Relaxed structures from a DFT study of the intrinsic stacking fault on (111) in a random zinc-blende Zn0.75Cd0.25Se alloy

They can include metastable forms and reference structures, such as a clean host or a free molecule. Learned potentials proposed many of the starting structures, and made any amorphous part.

The alloy (18 Cd, 72 Se and 54 Zn atoms), relaxed in r2SCAN:
144
Lattice="12.2648 -7.0811 0 0 14.1622 0 -2.0441 1.1802 20.046" pbc="T T T"
Cd 6.14 -1.174 0.399
Cd 4.058 2.387 0.446
Zn 8.262 2.378 0.44
Zn 6.109 5.829 0.387
Zn 1.988 5.907 0.404
Zn 0.027 9.435 0.418
Zn 4.015 9.428 0.412
Cd 8.161 9.437 0.436
Zn 10.296 -1.08 0.451
Zn 0.033 2.362 0.452
Zn 10.28 5.817 0.478
Zn 1.992 12.941 0.481
Se 6.076 5.708 2.846
Se 10.213 -1.002 2.912
Se 0.087 2.243 2.909
Se 8.212 2.365 2.92
Se 1.865 5.795 2.869
Se 10.385 5.774 2.929
Se 0.073 9.426 2.905
Se 4.079 9.615 2.877
Se 8.03 -4.627 3.043
Se 2.087 -1.191 2.96
Se 6.143 -1.087 3.046
Se 4.059 2.331 3.079
Zn 10.289 3.449 3.73
Cd 8.19 7 3.716
Cd 4.006 7.107 3.682
Cd 10.27 -3.485 3.806
Zn 6.067 -3.416 3.811
Zn 4.076 -0.01 3.83
Zn 8.188 0.06 3.805
Zn 6.146 3.435 3.752
Zn 2.006 3.503 3.776
Zn -0.007 7.121 3.778
Zn 2.039 10.65 3.784
Zn 0.063 14.1 3.785
Se 6.142 3.379 6.203
Se 10.375 3.411 6.187
Se 1.871 3.476 6.227
Se 6.141 -3.353 6.261
Se 4.064 -0.002 6.291
Se 8.231 -0.004 6.277
Se 0.015 7.085 6.257
Se 8.284 7.12 6.335
Se 3.969 7.186 6.303
Se 2.064 10.648 6.271
Se -0.015 14.124 6.261
Se 10.224 -3.527 6.444
Zn 2.006 1.15 7.02
Zn 10.275 -5.893 7.141
Zn 4.079 -2.329 7.094
Zn 8.198 -2.319 7.143
Zn 6.154 1.082 7.068
Zn 10.26 1.135 7.112
Cd 8.255 4.631 7.15
Cd 4.037 4.687 7.103
Zn -0.024 4.772 7.121
Zn 1.979 8.323 7.132
Zn 0.015 11.777 7.057
Cd 6.14 8.355 7.205
Se 4.233 -2.425 9.548
Se 6.256 1.077 9.533
Se 2.05 1.186 9.459
Se -0.166 11.709 9.523
Se 8.243 -2.392 9.62
Se 10.217 1.18 9.596
Se 0.006 4.902 9.572
Se 10.1 8.193 9.595
Se 2.044 8.332 9.61
Se 4.088 4.914 9.729
Se 8.138 4.674 9.775
Se 6.139 8.277 9.835
Zn 6.224 -1.233 10.401
Zn 10.214 -1.136 10.44
Zn 8.185 2.307 10.437
Zn 10.177 5.884 10.434
Zn -0.021 9.412 10.414
Cd 2.021 12.893 10.393
Zn 8.183 -4.708 10.509
Cd -0.04 2.415 10.457
Cd 4.161 2.389 10.461
Zn 6.163 5.925 10.544
Zn 2.008 6.007 10.459
Zn 4.079 9.462 10.464
Se 6.246 -1.231 12.867
Se 10.215 -1.172 12.922
Se 8.055 2.284 12.893
Se 1.893 5.842 12.916
Se 10.251 6.029 12.887
Se 0.083 9.357 12.883
Se 4.074 9.59 12.92
Se 8.206 -4.701 12.987
Se 6.249 5.86 12.987
Se 1.937 12.909 13.022
Se 0.01 2.362 13.093
Se 4.065 2.502 13.089
Zn 6.157 -3.527 13.727
Zn 8.196 -0.013 13.735
Zn 8.224 7.104 13.744
Zn 10.232 -3.506 13.762
Zn -0.005 0.008 13.804
Cd 4.116 -0.019 13.847
Cd 10.205 3.543 13.771
Zn 6.154 3.551 13.831
Zn -0.043 7.068 13.783
Cd 4.049 7.092 13.77
Zn 2.004 10.587 13.813
Zn 2.002 3.575 13.87
Se 6.014 -3.473 16.188
Se 10.321 -3.461 16.204
Se 8.186 0.199 16.196
Se 8.199 6.942 16.194
Se 0.148 14.049 16.247
Se 2.036 3.533 16.34
Se 6.139 3.571 16.3
Se -0.04 7.112 16.268
Se 2.002 10.559 16.287
Se 10.244 3.561 16.411
Se 3.896 6.99 16.396
Se 4.13 0.023 16.479
Cd 10.291 -5.927 17.135
Cd 8.169 -2.259 17.126
Zn 2.045 1.176 17.113
Zn 10.23 1.214 17.129
Zn 6.174 1.256 17.135
Zn 4.083 4.663 17.138
Zn 0.023 4.779 17.089
Cd 6.097 8.22 17.13
Zn 3.996 11.789 17.068
Zn 8.181 4.679 17.16
Zn 1.95 8.252 17.197
Zn 0.034 11.77 17.165
Se 3.942 11.702 19.513
Se 1.876 1.117 19.561
Se 10.248 1.225 19.607
Se 6.273 1.257 19.6
Se 4.218 4.703 19.595
Se 8.233 4.704 19.64
Se -0.115 4.804 19.554
Se -0.026 11.803 19.642
Se 2.012 8.234 19.684
Se 8.288 -2.253 19.76
Se 6.171 8.092 19.764
Se 10.205 8.263 19.768

The alloy (18 Cd, 72 Se and 54 Zn atoms), relaxed in r2SCAN:
144
Lattice="12.2648 -7.0811 0 0 14.1622 0 0 -2.3604 20.0457" pbc="T T T"
Zn 2.074 -1.204 0.432
Cd 6.118 -1.166 0.41
Zn 8.182 2.302 0.386
Zn 4.034 2.376 0.407
Zn 2.06 5.895 0.44
Zn 6.042 5.884 0.413
Cd 10.227 5.86 0.433
Zn 0.059 9.375 0.379
Cd 8.16 -4.697 0.499
Zn 10.307 -1.141 0.467
Zn 0.093 2.461 0.473
Zn 4.018 9.402 0.455
Se 8.141 2.179 2.839
Se 2.133 -1.311 2.89
Se 10.258 -1.163 2.941
Se 3.911 2.26 2.872
Se 0.002 2.534 2.934
Se 2.11 5.889 2.918
Se 6.109 6.072 2.884
Se 0.166 9.327 2.852
Se 4.125 9.436 2.939
Se 10.081 5.981 3.042
Se 8.182 -4.624 3.12
Se 6.11 -1.208 3.055
Cd 10.26 3.454 3.727
Cd 6.06 3.562 3.681
Zn 0.069 7.019 3.72
Zn 6.102 -3.538 3.84
Zn 10.245 -3.472 3.822
Zn 8.186 -0.096 3.751
Cd 0.056 0.042 3.803
Zn 4.053 -0.043 3.755
Zn 2.042 3.583 3.791
Zn 4.077 7.119 3.785
Zn 8.109 7.185 3.814
Zn 2.097 10.553 3.768
Se 8.179 -0.158 6.202
Se 3.912 -0.066 6.21
Se 0.154 6.963 6.179
Se 2.023 10.581 6.248
Se 6.099 -3.538 6.299
Se 10.279 -3.541 6.292
Se 2.061 3.549 6.267
Se 6.015 3.643 6.303
Se 10.333 3.572 6.341
Se 4.106 7.113 6.271
Se 8.187 7.259 6.266
Se 0.004 0.009 6.442
Zn 4.038 -2.387 7.017
Zn 10.243 -5.863 7.143
Zn 8.195 -2.455 7.066
Cd 6.072 1.145 7.105
Zn 2.019 1.229 7.114
Zn 0.041 4.686 7.114
Zn 4.027 4.787 7.129
Zn 2.057 8.241 7.059
Zn 6.125 8.293 7.091
Zn 0.056 11.808 7.145
Cd 10.295 1.083 7.157
Cd 8.187 4.806 7.212
Se 8.299 -2.457 9.532
Se 4.087 -2.348 9.455
Se 1.877 8.172 9.525
Se 6.276 8.199 9.546
Se 10.286 -5.934 9.62
Se 12.259 -2.353 9.599
Se 2.047 1.361 9.565
Se 12.144 4.652 9.6
Se 4.088 4.795 9.606
Se 6.134 1.376 9.731
Se 10.184 1.136 9.782
Se 8.186 4.735 9.842
Zn 8.267 -4.768 10.392
Zn 12.257 -4.673 10.432
Zn 10.226 -1.229 10.447
Zn 12.223 2.346 10.445
Zn 4.05 2.468 10.448
Zn 2.024 5.874 10.415
Cd 4.065 9.359 10.388
Cd 6.201 -1.15 10.461
Cd 2 -1.121 10.464
Zn 6.123 5.922 10.459
Zn 10.229 5.914 10.517
Zn 8.209 2.384 10.555
Se 8.288 -4.763 12.855
Se 12.257 -4.714 12.914
Se 10.092 -1.25 12.903
Se 3.928 2.294 12.902
Se 2.131 5.811 12.883
Se 6.12 6.04 12.914
Se 0.036 9.566 12.901
Se 8.302 2.316 13
Se 10.255 5.918 12.997
Se 3.981 9.368 13.018
Se 2.055 -1.183 13.098
Se 6.108 -1.045 13.089
Zn 10.241 -3.551 13.728
Zn 8.198 7.104 13.703
Zn 0.019 0.039 13.766
Cd 12.254 -0.007 13.776
Zn 1.998 3.52 13.78
Cd 6.086 3.535 13.751
Zn 10.279 3.561 13.767
Zn 4.054 7.046 13.804
Zn 2.046 10.627 13.82
Cd 6.157 -3.566 13.854
Zn 4.048 0.033 13.864
Zn 8.183 0.011 13.854
Se 10.233 -3.338 16.187
Se 0.116 0.098 16.208
Se 10.257 3.396 16.223
Se 8.047 7.177 16.157
Se 4.082 -0.006 16.332
Se 8.15 0.026 16.329
Se 2.003 3.558 16.264
Se 4.055 7.018 16.275
Se 2.205 10.51 16.267
Se 5.919 3.419 16.375
Se 0.034 7.083 16.417
Se 6.162 -3.526 16.485
Cd 8.111 4.695 17.024
Cd 10.208 -5.8 17.098
Zn 4.098 -2.345 17.129
Zn 8.213 -2.306 17.129
Zn 10.22 1.103 17.148
Zn 2.09 1.237 17.119
Zn 0.017 4.733 17.141
Zn 6.035 8.243 17.096
Cd 0.087 11.8 17.14
Zn 6.095 1.121 17.21
Zn 3.994 4.711 17.164
Zn 2.091 8.219 17.163
Se 5.972 8.17 19.547
Se 8.323 -2.358 19.589
Se 3.97 -2.277 19.586
Se 10.25 1.016 19.615
Se 2.074 1.239 19.601
Se 8.039 4.648 19.643
Se 0.056 4.687 19.623
Se 4.035 4.718 19.64
Se 2.04 8.264 19.635
Se 10.341 -5.826 19.724
Se 6.119 1.142 19.694
Se 0.117 -2.252 19.773

The alloy (18 Cd, 72 Se and 54 Zn atoms), relaxed in r2SCAN:
144
Lattice="12.2648 -7.0811 0 0 14.1622 0 2.0441 1.1802 20.0443" pbc="T T T"
Cd 12.299 -4.709 0.405
Zn 6.073 -1.216 0.422
Zn 4.096 2.346 0.395
Zn 6.059 5.897 0.422
Zn 2.106 5.976 0.411
Zn 4.111 9.432 0.448
Zn 0.078 9.455 0.409
Zn 2.122 12.905 0.437
Cd 10.233 -1.157 0.463
Cd 8.168 2.379 0.461
Zn 10.222 5.825 0.462
Zn 8.087 9.447 0.483
Se 6.168 -1.186 2.919
Se 4.156 2.234 2.862
Se 12.299 2.357 2.9
Se 10.185 5.701 2.905
Se 5.94 5.787 2.886
Se 2.029 6.059 2.881
Se 4.158 9.421 2.924
Se 8.156 9.62 2.934
Se 2.219 12.853 2.895
Se 12.131 -4.624 3.02
Se 10.229 -1.082 3.091
Se 8.147 2.331 3.09
Cd 12.311 7.012 3.715
Cd 8.088 7.094 3.688
Zn 2.104 10.534 3.719
Zn 10.17 -3.423 3.82
Zn 4.149 -0.062 3.765
Zn 8.146 -0.011 3.831
Zn 12.289 0.058 3.805
Zn 10.244 3.416 3.771
Zn 6.073 3.487 3.76
Cd 2.097 3.59 3.813
Zn 4.062 7.109 3.776
Zn 6.112 10.67 3.797
Se 4.071 -0.038 6.246
Se 10.231 3.37 6.217
Se 5.949 3.468 6.214
Se 2.191 10.494 6.178
Se 10.236 -3.36 6.269
Se 8.145 -0.005 6.292
Se 12.325 -0.006 6.278
Se 4.093 7.082 6.256
Se 12.378 7.12 6.335
Se 8.054 7.182 6.311
Se 6.144 10.655 6.279
Se 2.05 3.552 6.446
Zn 6.087 1.147 7.02
Zn 8.169 -2.332 7.092
Zn 12.289 -2.321 7.146
Zn 10.242 1.071 7.068
Zn 2.101 1.186 7.143
Cd 8.116 4.678 7.094
Zn 4.064 4.771 7.124
Zn 2.081 8.221 7.119
Zn 6.06 8.322 7.123
Zn 4.091 11.781 7.054
Cd 12.343 4.633 7.155
Cd 10.23 8.347 7.209
Se 8.32 -2.423 9.545
Se 10.344 1.074 9.533
Se 6.133 1.19 9.457
Se 3.91 11.71 9.521
Se 12.333 -2.392 9.622
Se 1.922 1.112 9.598
Se 4.092 4.901 9.575
Se 2.039 8.262 9.604
Se 6.126 8.33 9.6
Se 8.176 4.912 9.722
Se 12.229 4.676 9.78
Se 10.23 8.276 9.84
Cd 6.102 -1.27 10.375
Zn 10.314 -1.234 10.401
Zn 12.27 2.308 10.442
Zn 2.036 5.945 10.448
Zn 4.069 9.414 10.416
Zn 8.161 9.459 10.444
Zn 1.998 12.971 10.449
Zn 12.274 -4.705 10.518
Cd 4.043 2.415 10.463
Cd 8.25 2.389 10.456
Zn 10.25 5.922 10.544
Zn 6.098 6.006 10.455
Se 10.341 -1.229 12.865
Se 12.141 2.292 12.899
Se 5.991 5.839 12.911
Se 2.038 5.909 12.933
Se 4.184 9.359 12.886
Se 8.154 9.587 12.895
Se 2.074 13.125 12.905
Se 12.3 -4.688 12.999
Se 6.008 -1.254 13.004
Se 10.344 5.855 12.986
Se 4.095 2.362 13.098
Se 8.161 2.497 13.084
Zn 10.226 -3.531 13.702
Zn 12.286 -0.001 13.745
Zn 4.09 0.014 13.83
Cd 8.19 -0.035 13.813
Zn 2.068 3.581 13.797
Zn 4.053 7.064 13.773
Cd 8.15 7.095 13.758
Zn 12.303 7.118 13.752
Cd 2.038 10.628 13.753
Zn 6.106 10.598 13.817
Zn 6.095 3.566 13.854
Zn 10.237 3.553 13.853
Se 10.055 -3.49 16.155
Se 12.271 0.223 16.208
Se 2.171 3.632 16.248
Se 12.259 6.966 16.204
Se 4.257 -0.102 16.278
Se 6.13 3.515 16.321
Se 10.211 3.571 16.327
Se 4.065 7.111 16.254
Se 6.122 10.581 16.292
Se 8.189 -0.009 16.439
Se 8.008 7.002 16.38
Se 2.087 10.654 16.392
Cd 12.211 -2.27 17.019
Cd 2.108 1.142 17.137
Zn 10.202 1.229 17.11
Zn 8.137 4.68 17.133
Zn 12.281 4.686 17.123
Zn 4.166 4.793 17.115
Zn 2.08 8.309 17.109
Zn 6.059 8.266 17.146
Zn 8.107 -2.366 17.153
Zn 6.165 1.179 17.16
Cd 10.175 8.248 17.199
Zn 4.146 11.766 17.164
Se 8.139 -2.38 19.636
Se 12.111 -2.445 19.631
Se 10.084 1.117 19.558
Se 6.114 1.181 19.635
Se 12.389 4.732 19.586
Se 4.211 4.832 19.592
Se 8.073 4.783 19.59
Se 2.164 8.322 19.577
Se 6.148 8.312 19.618
Se 4.157 11.775 19.64
Se 10.207 8.237 19.844
Se 2.08 15.175 19.769

The alloy (18 Cd, 72 Se and 54 Zn atoms), relaxed in r2SCAN:
144
Lattice="12.2648 -7.0811 0 0 14.1622 0 0 -2.3604 20.0452" pbc="T T T"
Cd 8.149 -2.362 0.429
Zn 2.097 1.206 0.427
Cd 6.123 1.174 0.415
Zn 10.299 1.193 0.403
Zn 0.089 4.751 0.445
Zn 4.032 4.773 0.379
Zn 8.164 4.758 0.401
Zn 2.034 8.255 0.432
Zn 0.058 11.738 0.381
Zn 4.031 11.745 0.433
Cd 10.226 -5.913 0.476
Zn 6.02 8.235 0.458
Se 3.935 4.844 2.849
Se 0.176 11.73 2.829
Se 4.102 -2.398 2.919
Se 12.262 -2.408 2.922
Se 10.23 0.979 2.872
Se 2.216 1.291 2.887
Se 8.187 4.883 2.854
Se 2.029 8.251 2.913
Se 6.061 8.276 2.938
Se 6.172 1.022 3.046
Se 10.142 -5.822 3.085
Se 8.163 -2.443 3.062
Cd 10.254 3.484 3.696
Cd 6.069 3.577 3.712
Zn 0.043 7.008 3.715
Zn 6.102 -3.568 3.798
Zn 10.239 -3.508 3.845
Zn 4.085 -0.064 3.756
Zn 8.21 -0.117 3.79
Cd 0.086 0.013 3.798
Zn 2.041 3.589 3.779
Zn 4.046 7.119 3.781
Zn 8.111 7.17 3.772
Zn 2.104 10.565 3.767
Se 8.183 -0.153 6.24
Se 3.909 -0.094 6.213
Se 0.15 6.96 6.18
Se 8.187 7.262 6.232
Se 6.111 -3.545 6.268
Se 10.279 -3.541 6.315
Se 2.051 3.54 6.26
Se 10.326 3.598 6.314
Se 6.002 3.65 6.334
Se 4.099 7.108 6.27
Se 2.03 10.573 6.252
Se 0.004 -0.005 6.437
Zn 4.052 -2.41 7.021
Zn 10.242 -5.871 7.133
Zn 8.194 -2.456 7.078
Cd 6.058 1.142 7.106
Cd 10.304 1.112 7.149
Zn 2.02 1.218 7.107
Zn 0.041 4.689 7.125
Zn 4.007 4.786 7.141
Zn 2.053 8.234 7.064
Zn 6.126 8.288 7.072
Zn 0.061 11.799 7.145
Cd 8.181 4.82 7.209
Se 8.294 -2.461 9.542
Se 4.1 -2.36 9.457
Se 1.875 8.166 9.531
Se 6.281 8.195 9.527
Se 10.286 -5.94 9.613
Se 12.26 -2.355 9.607
Se 2.047 1.354 9.559
Se 12.144 4.645 9.599
Se 4.076 4.791 9.617
Se 6.126 1.37 9.735
Se 10.185 1.141 9.773
Se 8.185 4.737 9.836
Zn 8.268 -4.774 10.39
Zn 12.257 -4.68 10.428
Zn 10.224 -1.225 10.438
Zn 2.019 5.874 10.436
Zn 6.119 5.922 10.445
Cd 4.072 9.346 10.383
Cd 6.201 -1.152 10.478
Cd 2.007 -1.131 10.45
Zn 12.222 2.341 10.453
Zn 8.205 2.383 10.54
Zn 4.044 2.461 10.458
Zn 10.23 5.912 10.515
Se 8.29 -4.761 12.854
Se 12.259 -4.714 12.91
Se 10.092 -1.238 12.895
Se 3.925 2.29 12.915
Se 2.123 5.817 12.906
Se 6.116 6.052 12.898
Se 0.031 9.568 12.908
Se 8.298 2.325 12.984
Se 10.252 5.925 12.994
Se 3.986 9.369 13.011
Se 2.063 -1.185 13.086
Se 6.113 -1.044 13.107
Zn 10.246 -3.54 13.712
Cd 6.086 3.55 13.732
Zn 8.192 7.106 13.702
Zn 0.027 0.035 13.753
Cd 12.243 0 13.802
Zn 1.995 3.519 13.791
Zn 10.268 3.568 13.759
Zn 4.057 7.053 13.807
Zn 2.049 10.626 13.809
Cd 6.159 -3.571 13.862
Zn 4.048 0.026 13.883
Zn 8.19 0.027 13.85
Se 10.24 -3.319 16.168
Se 0.129 0.083 16.194
Se 10.232 3.413 16.216
Se 8.033 7.174 16.158
Se 8.159 0.056 16.324
Se 1.998 3.553 16.279
Se 4.064 7.028 16.279
Se 2.209 10.501 16.252
Se 4.084 -0.026 16.357
Se 5.924 3.45 16.352
Se 0.009 7.098 16.446
Se 6.172 -3.536 16.494
Cd 10.212 -5.796 17.021
Zn 4.103 -2.378 17.144
Zn 8.213 -2.282 17.087
Zn 2.09 1.226 17.127
Zn 3.993 4.72 17.147
Cd 8.107 4.708 17.069
Zn 2.088 8.213 17.148
Zn 6.041 8.245 17.136
Cd 0.081 11.782 17.109
Zn 10.208 1.146 17.191
Zn 6.096 1.151 17.167
Zn 0.017 4.744 17.154
Se 8.326 -2.27 19.526
Se 10.374 -5.822 19.632
Se 3.988 -2.462 19.602
Se 2.062 1.176 19.603
Se 6.102 1.313 19.628
Se 0.04 4.716 19.633
Se 4.02 4.733 19.617
Se 2.052 8.202 19.613
Se 5.999 8.171 19.601
Se 10.22 1.208 19.669
Se 8.034 4.72 19.694
Se 0.131 11.727 19.736

The alloy (18 Cd, 72 Se and 54 Zn atoms), relaxed in r2SCAN:
144
Lattice="12.2648 -7.0811 0 0 14.1622 0 2.0441 1.1802 20.0423" pbc="T T T"
Cd 8.14 -2.353 0.445
Zn 2.112 1.174 0.387
Cd 6.12 1.178 0.441
Zn 10.291 1.21 0.413
Zn 12.29 4.618 0.431
Zn 8.159 4.669 0.442
Zn 0.072 4.777 0.415
Zn 4.088 4.758 0.388
Zn 2.025 8.239 0.422
Zn 5.986 8.25 0.425
Zn 4.035 11.75 0.427
Cd 10.235 8.257 0.473
Se 2.243 1.149 2.833
Se 12.191 -2.272 2.879
Se 10.216 1.1 2.895
Se 12.27 4.509 2.897
Se 8.201 4.55 2.908
Se 4.243 4.824 2.858
Se 2.024 8.209 2.901
Se 5.954 8.392 2.885
Se 4.069 11.795 2.914
Se 8.113 -2.34 3.081
Se 6.153 1.14 3.075
Se 10.227 8.43 3.081
Zn 10.226 3.404 3.725
Cd 12.352 7.018 3.709
Cd 8.069 7.067 3.715
Zn 2.087 10.535 3.715
Zn 10.211 -3.402 3.807
Zn 4.13 -0.061 3.807
Zn 8.201 0 3.822
Zn 12.261 0.017 3.765
Zn 6.128 3.509 3.757
Cd 2.091 3.599 3.788
Zn 4.061 7.115 3.769
Zn 6.069 10.664 3.832
Se 10.21 3.379 6.183
Se 5.959 3.473 6.214
Se 2.198 10.498 6.178
Se 10.265 -3.327 6.259
Se 4.07 -0.048 6.283
Se 8.178 0.015 6.287
Se 12.317 -0.004 6.251
Se 4.087 7.079 6.252
Se 12.388 7.127 6.332
Se 8.036 7.18 6.34
Se 6.142 10.651 6.31
Se 2.044 3.546 6.426
Zn 6.103 1.149 7.008
Zn 8.183 -2.319 7.076
Zn 10.259 1.092 7.073
Cd 12.33 4.631 7.126
Cd 8.116 4.679 7.124
Zn 4.06 4.765 7.107
Zn 2.073 8.221 7.101
Zn 6.044 8.318 7.149
Zn 4.089 11.774 7.089
Zn 12.307 -2.305 7.157
Zn 2.104 1.188 7.16
Cd 10.229 8.364 7.17
Se 6.146 1.187 9.449
Se 8.328 -2.42 9.533
Se 10.352 1.084 9.534
Se 3.913 11.708 9.549
Se 12.339 -2.388 9.626
Se 1.925 1.117 9.61
Se 4.093 4.897 9.56
Se 2.038 8.263 9.59
Se 6.121 8.33 9.623
Se 8.177 4.91 9.744
Se 12.226 4.682 9.756
Se 10.231 8.284 9.812
Cd 6.115 -1.269 10.38
Zn 10.315 -1.229 10.392
Zn 12.278 2.32 10.434
Zn 2.045 5.948 10.438
Zn 4.059 9.408 10.434
Zn 8.169 9.464 10.442
Zn 12.269 -4.705 10.516
Cd 4.059 2.414 10.457
Cd 8.252 2.383 10.47
Zn 10.256 5.936 10.533
Zn 6.091 6.001 10.46
Zn 1.991 12.969 10.45
Se 10.336 -1.228 12.857
Se 12.141 2.3 12.887
Se 5.973 5.831 12.917
Se 2.04 5.904 12.918
Se 4.166 9.351 12.904
Se 8.159 9.594 12.896
Se 2.065 13.113 12.907
Se 12.295 -4.694 12.997
Se 6.025 -1.254 13.009
Se 10.344 5.867 12.976
Se 4.104 2.353 13.091
Se 8.155 2.495 13.097
Zn 10.233 -3.525 13.714
Zn 12.288 0 13.709
Cd 8.137 7.094 13.733
Zn 4.088 0 13.81
Cd 8.203 -0.031 13.846
Zn 2.072 3.573 13.769
Zn 10.236 3.564 13.832
Zn 4.041 7.055 13.794
Zn 12.304 7.115 13.765
Cd 2.026 10.625 13.793
Zn 6.096 10.592 13.807
Zn 6.09 3.566 13.878
Se 10.078 -3.474 16.173
Se 12.282 0.223 16.164
Se 2.178 3.618 16.214
Se 12.265 6.965 16.222
Se 4.254 -0.121 16.254
Se 6.126 3.517 16.349
Se 10.21 3.592 16.303
Se 4.038 7.089 16.281
Se 6.103 10.571 16.28
Se 7.978 7 16.353
Se 2.058 10.647 16.435
Se 8.229 0.005 16.476
Cd 12.251 -2.255 17.011
Zn 8.088 -2.373 17.118
Cd 2.124 1.147 17.124
Zn 6.162 1.161 17.12
Zn 10.259 1.263 17.092
Zn 8.147 4.688 17.13
Cd 10.149 8.236 17.15
Zn 2.057 8.294 17.137
Zn 6.033 8.256 17.136
Zn 12.253 4.69 17.166
Zn 4.139 4.767 17.152
Zn 4.129 11.758 17.164
Se 10.366 1.276 19.535
Se 12.403 -2.277 19.623
Se 6.056 1.071 19.573
Se 4.118 4.72 19.637
Se 12.26 4.739 19.639
Se 8.157 4.829 19.584
Se 2.066 8.274 19.611
Se 6.051 8.255 19.602
Se 4.086 11.743 19.637
Se 8.045 11.721 19.579
Se 10.071 8.212 19.786
Se 2.169 15.231 19.753

The alloy (18 Cd, 72 Se and 54 Zn atoms), relaxed in r2SCAN:
144
Lattice="12.2648 -7.0811 0 0 14.1622 0 -2.0441 1.1802 20.043" pbc="T T T"
Cd 8.125 -2.336 0.39
Cd 6.128 1.179 0.421
Zn 10.297 1.22 0.419
Zn 4.067 4.706 0.398
Zn 8.167 4.665 0.439
Zn 0.119 4.783 0.42
Cd 10.261 8.223 0.441
Zn 1.995 8.278 0.392
Zn 6.017 8.256 0.407
Zn 4.014 11.763 0.428
Zn 2.072 1.169 0.467
Zn 0.028 11.748 0.461
Se 10.212 1.128 2.902
Se 2.072 1.151 2.945
Se 8.179 4.506 2.901
Se 4.126 4.565 2.873
Se 0.178 4.834 2.882
Se 1.89 8.385 2.856
Se 6.116 8.437 2.853
Se -0.01 11.783 2.939
Se 4.028 11.817 2.915
Se 10.395 -5.953 3.044
Se 8.081 -2.273 3.017
Se 6.128 1.093 3.051
Zn 2.067 3.498 3.733
Zn 10.264 3.452 3.729
Cd 8.163 7.018 3.714
Cd 4.016 7.081 3.687
Cd 10.292 -3.458 3.827
Zn 6.069 -3.439 3.772
Zn 4.072 -0.032 3.79
Zn 8.196 0.024 3.834
Zn 6.131 3.428 3.751
Zn -0.006 7.132 3.77
Zn 2.017 10.658 3.783
Zn 0.09 14.094 3.816
Se 6.153 -3.356 6.229
Se 6.114 3.389 6.206
Se 10.371 3.418 6.191
Se 1.876 3.455 6.193
Se 4.073 -0.009 6.262
Se 8.237 -0.001 6.304
Se 0.007 7.083 6.253
Se 8.268 7.132 6.336
Se 3.959 7.179 6.31
Se 2.065 10.645 6.272
Se 0.004 14.105 6.293
Se 10.226 -3.529 6.462
Zn 2.025 1.141 7.022
Zn 10.278 -5.904 7.134
Zn 4.09 -2.335 7.073
Zn 8.198 -2.322 7.15
Zn 6.149 1.088 7.061
Zn 10.263 1.144 7.125
Cd 8.239 4.637 7.137
Cd 4.011 4.685 7.122
Zn -0.011 4.765 7.106
Zn 1.97 8.32 7.131
Zn 0.018 11.763 7.08
Cd 6.124 8.362 7.209
Se 4.239 -2.424 9.528
Se 6.254 1.081 9.529
Se 2.062 1.189 9.459
Se -0.167 11.702 9.543
Se 8.241 -2.394 9.624
Se 10.22 1.182 9.606
Se 0.012 4.898 9.56
Se 10.098 8.189 9.595
Se 2.039 8.332 9.611
Se 4.084 4.915 9.742
Se 8.138 4.678 9.765
Se 6.137 8.284 9.836
Zn 6.222 -1.229 10.395
Zn 10.22 -1.14 10.43
Zn 8.183 2.314 10.432
Cd -0.039 2.411 10.446
Zn 10.173 5.884 10.445
Zn -0.02 9.407 10.437
Cd 2.029 12.892 10.379
Zn 8.186 -4.708 10.516
Cd 4.167 2.39 10.476
Zn 6.166 5.93 10.536
Zn 2.002 6.007 10.465
Zn 4.074 9.468 10.454
Se 6.244 -1.226 12.86
Se 10.22 -1.175 12.913
Se 8.052 2.296 12.887
Se 1.887 5.834 12.92
Se 10.249 6.03 12.901
Se 0.083 9.349 12.908
Se 4.072 9.597 12.908
Se 8.209 -4.695 12.997
Se 6.253 5.868 12.979
Se 1.945 12.902 13.008
Se 0.016 2.356 13.082
Se 4.071 2.498 13.102
Zn 6.151 -3.521 13.721
Zn 8.201 -0.006 13.709
Cd 4.047 7.097 13.741
Zn 10.247 -3.504 13.761
Zn 0.01 0.002 13.795
Cd 10.202 3.543 13.785
Zn 6.153 3.567 13.834
Zn -0.045 7.055 13.803
Zn 8.22 7.111 13.756
Zn 2.008 10.588 13.821
Cd 4.112 -0.027 13.857
Zn 2.002 3.565 13.873
Se 5.992 -3.46 16.183
Se 10.343 -3.453 16.204
Se 8.188 0.213 16.163
Se 8.178 6.962 16.212
Se 0.179 14.043 16.237
Se 2.039 3.518 16.345
Se 6.125 3.604 16.303
Se -0.05 7.087 16.292
Se 2.005 10.563 16.296
Se 10.231 3.565 16.428
Se 3.879 7.007 16.362
Se 4.129 0.017 16.489
Cd 10.312 -5.931 17.076
Cd 8.165 -2.254 17.056
Zn 2.06 1.173 17.147
Zn 10.225 1.211 17.128
Zn 6.171 1.272 17.077
Zn 4.058 4.694 17.128
Zn 0.048 4.755 17.14
Cd 6.063 8.238 17.129
Zn 3.989 11.795 17.111
Zn 8.173 4.695 17.176
Zn 1.938 8.251 17.181
Zn 0.031 11.769 17.155
Se 6.289 1.296 19.515
Se 1.943 1.094 19.607
Se 10.235 1.192 19.599
Se 0.026 4.687 19.621
Se 4.072 4.834 19.58
Se 3.936 11.73 19.57
Se -0.021 11.774 19.623
Se 8.332 -2.277 19.673
Se 8.191 4.751 19.653
Se 1.957 8.243 19.662
Se -1.897 15.235 19.698
Se 5.996 8.204 19.763
